Relaxed structures from a DFT study of gaseous AgCp; name: (cyclopentadienyl)silver

They can include metastable forms and fragments. An ion may have rearranged or come apart. Learned potentials proposed many of the starting structures.

The neutral form of AgCp (1 Ag, 5 C and 5 H atoms, singlet), relaxed in ωB97X-D3(BJ):
11
pbc="F F F"
Ag 0.042 -1.803 -1.465
C -0.383 1.167 -0.404
C -1.192 0.079 -0.097
C -0.353 -0.943 0.501
C 0.989 -0.394 0.55
C 0.949 0.878 -0.008
H -0.713 2.081 -0.881
H -2.266 0.014 -0.21
H -0.716 -1.74 1.139
H 1.842 -0.877 1.009
H 1.8 1.536 -0.135

The cation of AgCp (1 Ag, 5 C and 5 H atoms, charge +1, doublet), relaxed in ωB97X-D3(BJ):
11
pbc="F F F"
Ag 0.549 -1.932 -1.353
C -0.405 1.231 -0.382
C -1.241 0.179 -0.02
C -0.419 -0.914 0.52
C 0.907 -0.493 0.468
C 0.907 0.862 -0.107
H -0.721 2.17 -0.813
H -2.32 0.155 -0.095
H -0.798 -1.765 1.074
H 1.747 -0.958 0.969
H 1.794 1.462 -0.261

The anion of AgCp (1 Ag, 5 C and 5 H atoms, charge -1, doublet), relaxed in ωB97X-D3(BJ):
11
pbc="F F F"
Ag 0.128 -1.711 -1.652
C -0.391 1.166 -0.386
C -1.201 0.076 -0.02
C -0.366 -0.902 0.594
C 0.963 -0.388 0.602
C 0.938 0.881 -0.005
H -0.726 2.058 -0.903
H -2.272 -0.007 -0.161
H -0.701 -1.807 1.087
H 1.83 -0.884 1.022
H 1.799 1.517 -0.179
